Relaxed surfaces of SrGd11CeCu3O24 (P1)

Miller indices refer to the conventional cell with roughly a = 7.0 Å, b = 7.3 Å, c = 11.1 Å, alpha = 90.8°, beta = 90.4°, gamma = 102.6°. A slab's termination, or an adsorbate's site, needn't be the most stable one. Unless it was free, the lattice is the bulk crystal's, which may come from another functional.

A (01-1) slab (2 Ce, 6 Cu, 22 Gd, 48 O and 2 Sr atoms, net moment 14 μB), relaxed in r2SCAN with the first 37 atoms held:
80
Lattice="6.9709 0 0 1.7126 13.1398 0 0 0 26.8412" pbc="T T F"
O 2.973 5.1 11.062
O 3.677 11.731 11.088
O 5.54 7.932 11.423
O 5.136 1.375 11.462
Gd 1.334 6.429 11.547
Gd 0.346 0.09 11.628
Gd 3.653 9.312 11.779
Gd 2.618 2.979 11.923
Cu 6.078 2.969 11.885
Ce 5.634 12.472 12.135
Gd 4.851 5.898 12.18
O 7.034 4.532 12.289
O 7.679 11.634 12.397
O 2.328 0.785 12.628
Sr 7.197 9.28 12.564
O 3.122 7.219 12.786
O 4.655 3.62 12.851
O 5.214 10.511 12.995
O 7.432 7.037 13.846
O 2.64 9.846 14.01
O 6.792 0.54 14.063
O 2.108 3.202 14.151
O 5.985 12.745 14.519
O 5.264 5.956 14.563
Gd 7.41 4.683 14.679
Gd 8.192 11.512 14.731
Gd 1.977 1.013 14.915
Cu 5.284 1.172 14.927
Cu 6.026 7.613 14.918
Gd 2.474 7.702 14.903
Gd 4.705 10.543 15.145
Gd 3.996 4.037 15.2
O 6.9 9.276 15.238
O 6.148 2.741 15.355
O 2.349 5.55 15.547
O 3.168 12.02 15.716
O 4.552 8.309 15.808
O 2.111 10.744 8.031
O 2.78 0.568 8.142
O 1.406 4.182 8.144
O 3.702 6.981 8.253
O 5.938 3.199 8.598
Gd 1.19 2.062 8.738
Gd 2.097 8.551 8.702
O 6.918 9.69 8.749
Cu 6.868 4.834 8.941
Gd 3.497 4.866 8.891
Gd 3.974 11.65 8.911
Cu 7.665 11.382 8.95
Gd 4.703 1.269 9.121
Gd 5.586 7.856 9.183
O 7.698 6.496 9.269
O 8.601 13.078 9.257
O 4.016 9.419 9.531
O 3.12 2.675 9.752
O 6.18 12.144 9.827
O 5.456 5.508 9.898
O 1.729 8.524 10.878
O 0.574 2.299 10.989
O 3.846 1.82 15.903
O 6.99 4.871 16.961
O 7.625 11.714 17.025
O 1.301 1.276 17.088
O 1.943 7.912 17.127
O 5.16 10.84 17.512
Gd 6.665 2.647 17.586
O 4.061 4.129 17.576
Gd 7.334 9.453 17.596
Gd 2.117 5.41 17.791
Gd 2.889 12.2 17.884
Cu 6.162 12.43 17.927
Gd 3.145 2.048 18.149
Ce 3.818 8.631 18.223
O 5.318 0.92 18.272
O 5.907 8.1 18.601
Sr 5.589 5.732 18.722
O 2.339 10.142 18.662
O 1.468 3.46 18.797
O 4.724 13.047 18.857
O 3.477 6.73 19.06

A (01-1) slab (2 Ce, 6 Cu, 22 Gd, 48 O and 2 Sr atoms, net moment 14 μB), relaxed in r2SCAN with the first 36 atoms held:
80
Lattice="6.9709 0 0 1.7126 13.1398 0 0 0 26.7153" pbc="T T F"
O 6.792 0.54 11.012
O 2.64 9.846 10.958
O 2.108 3.202 11.099
O 5.264 5.956 11.511
O 5.985 12.745 11.468
Gd 7.41 4.683 11.627
Gd 8.192 11.512 11.679
Gd 1.977 1.013 11.863
Cu 5.284 1.172 11.876
Cu 6.026 7.613 11.867
Gd 2.474 7.702 11.852
Gd 3.996 4.037 12.148
Gd 4.705 10.543 12.094
O 6.9 9.276 12.186
O 6.148 2.741 12.304
O 2.349 5.55 12.495
O 3.168 12.02 12.664
O 4.552 8.309 12.757
O 3.88 1.793 12.869
O 7.028 4.754 13.846
O 7.599 11.66 13.941
O 1.34 1.308 14.066
O 2.044 7.94 14.093
O 3.907 4.14 14.428
O 5.215 10.723 14.467
Gd 6.672 2.637 14.552
Gd 7.397 9.438 14.632
Gd 2.02 5.521 14.784
Gd 2.698 12.327 14.928
Cu 6.157 12.317 14.89
Ce 4.001 8.68 15.14
Gd 3.218 2.107 15.184
O 5.401 0.74 15.294
O 6.046 7.842 15.402
Sr 5.564 5.488 15.569
O 2.407 10.133 15.633
O 1.832 8.429 7.812
O 0.599 2.303 8.125
O 3.065 5.002 8.06
O 3.796 11.761 8.072
O 5.364 7.953 8.426
Gd 1.516 6.414 8.478
O 5.113 1.369 8.588
Gd 0.396 0.151 8.679
Gd 3.618 9.327 8.754
Gd 2.683 2.969 8.927
Cu 6.08 2.975 8.926
Ce 5.609 12.502 9.058
O 6.958 4.642 9.183
Gd 4.858 5.937 9.166
O 7.671 11.634 9.252
Sr 7.148 9.238 9.354
O 2.338 0.78 9.66
O 3.099 7.138 9.827
O 4.662 3.628 9.915
O 5.232 10.532 9.986
O 7.436 7.043 10.808
O 1.496 3.395 15.846
O 4.707 12.986 15.853
O 3.541 6.747 16.001
O 5.809 3.243 16.835
O 0.97 6.007 17.011
O 6.897 9.935 17.135
O 2.146 12.512 17.109
Gd 5.742 0.82 17.61
O 3.657 2.125 17.634
O 4.417 8.992 17.597
Gd 6.578 7.712 17.699
Gd 0.892 3.76 17.884
Cu 4.376 3.848 17.882
Gd 2.149 10.274 17.874
Cu 5.385 10.625 17.979
Gd 2.298 0.212 18.108
O 5.159 5.577 18.09
Gd 2.976 6.643 18.097
O 6.167 12.273 18.303
O 0.612 1.678 18.588
O 2.871 4.488 18.686
O 1.53 8.242 18.654
O 3.915 11.246 18.869

A (100) slab (2 Ce, 6 Cu, 22 Gd, 48 O and 2 Sr atoms, net moment 12.4 μB), relaxed in r2SCAN with the first 34 atoms held:
80
Lattice="7.3296 0 0 -0.1506 11.1377 0 0 0 29.1146" pbc="T T F"
O 2.555 1.413 12.087
O 6.569 1.463 12.123
O 2.613 7 12.137
O 6.344 6.976 12.095
Gd 4.535 0.222 12.19
Gd 4.463 5.593 12.185
Gd 6.295 8.515 13.676
Gd 2.685 2.861 13.821
Ce 2.603 8.476 13.785
O 4.421 9.682 13.782
Gd 6.365 2.886 13.865
O 0.703 10.054 13.932
O 4.534 1.561 14.14
O 4.467 4.378 14.125
O 0.812 4.458 14.086
O 4.353 6.972 14.529
O 0.719 7.093 14.585
O 0.883 1.563 14.696
Cu -0.001 11.102 15.295
Cu 3.655 5.419 15.391
Cu 0.034 5.509 15.379
Sr 4.26 10.933 15.792
O 2.797 9.025 15.932
O 6.538 9.516 15.994
O 3.004 3.853 16.113
O 6.676 3.962 16.186
O 6.579 1.009 16.541
O 6.598 6.556 16.693
O 2.932 6.398 16.783
Gd 4.674 7.88 16.876
Gd 1.035 8.07 16.905
O 3.041 1.319 16.997
Gd 1.159 2.557 16.972
Gd 4.799 2.738 17.048
O 2.563 1.083 8.018
O 2.701 6.579 8.144
Sr 4.72 0.112 8.166
Cu 3.902 5.426 8.812
Cu 1.329 11.085 8.763
Cu 1.46 5.491 8.87
O 4.429 9.253 9.193
O 4.543 3.853 9.271
O 0.733 9.535 9.385
O 0.833 4.023 9.661
O 0.696 1.162 9.788
O 0.72 6.788 9.919
O 4.535 6.575 10.045
O 4.621 1.291 10.126
Gd 2.706 2.574 10.126
Gd 2.665 8.195 10.08
Gd 6.225 8.228 10.116
Gd 6.333 2.765 10.27
O 6.203 9.723 11.727
O 2.574 9.696 11.795
Gd 0.71 11.058 11.819
O 2.713 4.125 11.861
Gd 0.801 5.501 11.949
O 6.239 4.155 11.95
O 4.534 9.733 18.347
O 1.179 9.707 18.518
O 1.202 4.14 18.614
Gd 6.542 10.955 18.588
O 4.659 4.171 18.652
Gd 6.61 5.369 18.681
O 4.931 6.974 18.918
O 0.931 1.395 18.967
O 5.102 1.435 18.999
O 0.877 6.998 18.964
Gd 2.99 0.264 19.055
Gd 2.906 5.671 19.1
Gd 4.59 8.646 20.335
Gd 1.178 3.01 20.521
Ce 1.194 8.586 20.485
Gd 4.714 3.017 20.571
O 6.581 9.613 20.588
O 6.596 4.096 20.769
O 2.844 7.28 20.768
O 2.835 9.947 20.785
O 2.991 1.624 20.934
O 2.938 4.267 20.86

A (101) slab (2 Ce, 6 Cu, 22 Gd, 48 O and 2 Sr atoms, net moment 14 μB), relaxed in r2SCAN with the first 33 atoms held:
80
Lattice="7.3296 0 0 1.4025 13.1076 0 0 0 26.5865" pbc="T T F"
O 5.997 10.049 11.114
Gd 2.285 7.966 11.741
Gd 4.114 11.121 11.735
O 5.959 12.675 11.672
O 2.302 12.729 11.792
Cu 5.208 1.28 11.866
Cu 1.587 1.364 11.903
O 5.906 3.054 11.935
Gd 7.754 11.236 11.894
O 2.273 3.129 12.046
Gd 0.518 4.816 12.006
Ce 4.156 4.727 12.078
Gd 5.937 8.02 12.209
O 5.974 5.76 12.701
O 3.958 9.091 12.739
O 7.971 9.115 12.796
O 2.256 5.999 13.022
O 4.485 1.396 13.564
O 0.822 1.577 13.57
O 4.073 11.528 13.991
O 7.675 11.536 14.038
O 4.35 4.083 14.199
Gd 6.227 2.615 14.413
Gd 2.588 2.762 14.536
O 0.761 4.471 14.506
O 5.937 8.154 14.571
Cu 1.552 6.189 14.73
Gd 2.234 12.638 14.802
O 2.286 7.867 15.048
Gd 4.087 9.431 14.972
Gd 7.768 9.429 15.022
Gd 5.866 12.615 14.99
Sr 5.813 5.787 15.068
O 5.976 5.183 7.995
O 2.395 5.253 7.995
O 6.033 7.575 8.227
O 0.503 1.888 8.26
O 4.187 1.889 8.255
Gd 7.862 6.154 8.729
Gd 4.178 6.292 8.779
O 2.331 8.267 8.775
Gd 2.36 3.109 8.901
O 7.488 11.813 8.942
Gd 6.015 3.082 9.018
Sr 7.178 9.494 9.005
Cu 2.997 9.873 9.111
O 3.81 11.491 9.184
Gd 0.534 0.023 9.331
Gd 5.664 13.097 9.287
O 0.528 4.245 9.879
O 4.162 4.267 9.957
O 2.387 1.148 10.289
O 6.019 1.124 10.262
O 2.133 10.078 10.665
O 7.763 6.939 10.858
O 4.13 6.838 10.976
O 6.325 0.755 15.649
O 2.557 0.768 15.697
O 5.915 10.508 15.933
O 2.295 10.616 15.981
O 7.973 6.418 16.363
O 6.096 3.421 16.644
O 2.622 3.289 16.78
O 4.481 6.533 16.838
Gd 2.582 7.498 17.436
O 8.152 9.141 17.641
Cu 1.526 10.831 17.577
Cu 5.147 10.865 17.601
O 5.64 12.681 17.6
Gd 0.706 4.396 17.696
Gd 6.188 7.623 17.747
Gd 6.174 1.233 17.782
O 4.447 9.124 17.792
O 1.949 12.53 17.801
Ce 2.586 1.245 17.853
Gd 4.367 4.453 17.968
O 0.731 2.195 18.509
O 2.458 5.608 18.508
O 6.325 5.646 18.622
O 4.325 2.224 18.68

A (10-1) slab (2 Ce, 6 Cu, 22 Gd, 48 O and 2 Sr atoms, net moment 16.8 μB), relaxed in r2SCAN with the first 36 atoms held:
80
Lattice="7.3296 0 0 -1.7037 12.9866 0 0 0 27.2272" pbc="T T F"
O 0.792 3.043 11.469
O 4.109 2.982 11.464
O 2.365 6.623 11.574
O 6.02 6.575 11.65
Gd 2.436 1.58 12.009
Cu 1.587 8.195 12.126
Gd 2.588 11.177 12.087
Gd 6.088 2.021 12.175
Gd 4.238 5.124 12.184
Gd 0.589 5.167 12.209
Cu 5.208 8.124 12.184
Gd -1.102 10.999 12.161
O 0.551 0.294 12.477
O 4.26 0.375 12.704
O 0.822 9.775 12.699
O 4.485 9.687 12.857
O 6.087 4.182 13.136
O 2.436 4.475 13.609
O 4.557 7.168 13.618
O 0.899 7.299 13.624
O 2.406 1.82 14.344
O 6.125 1.424 14.41
O -0.985 11.222 14.388
O 2.613 11.264 14.411
Gd 0.669 0.374 14.931
Ce 4.306 0.398 15.043
Cu 1.702 3.425 14.956
Gd 2.712 6.513 15.028
Gd 6.352 6.707 14.999
Gd 0.831 9.934 15.082
Gd 4.463 10.091 15.189
Sr 5.964 3.542 15.468
O 0.802 4.968 15.472
O 4.594 5.471 15.698
O 2.671 8.706 15.698
O -1.057 8.75 15.713
O 6.103 3.282 7.934
O 2.405 4.239 8.362
O 5.915 10.68 8.425
O 0.601 7.722 8.592
O 4.112 7.815 8.615
O 2.253 11.138 8.582
Gd 4.2 3.145 9.189
Gd 0.627 3.283 9.199
Gd 2.364 6.355 9.203
Gd 0.507 9.772 9.202
Ce 4.126 9.834 9.232
Cu 1.526 12.667 9.273
Gd 6.041 6.765 9.435
Sr -1.529 12.91 9.373
O 2.445 1.353 9.495
O 6.133 1.832 9.79
O 4.379 5.256 9.915
O 0.371 5.297 9.951
O 5.928 8.967 10.655
O 2.293 9.164 10.697
O 4.397 11.492 10.728
O 0.614 11.784 10.675
O 0.824 12.733 16.327
O 0.939 2.5 16.419
O 4.482 12.544 16.37
O 4.542 1.965 16.585
O 2.445 6.409 17.292
O -0.696 6.477 17.324
O 0.691 10.165 17.476
O 4.35 10.094 17.629
Gd 0.884 4.821 17.738
Cu 0.09 11.857 17.828
Cu 3.724 11.783 17.924
Gd 6.416 1.509 18.002
Gd 2.848 1.697 17.975
Gd 4.484 5.413 17.986
Gd 2.646 8.513 18.01
Gd -1.099 8.552 18.035
O 6.253 3.716 18.202
O 1.025 0.398 18.506
O 2.787 3.818 18.484
O 4.717 0.28 18.734
O 4.453 7.488 18.822
O 0.788 8.586 19.311
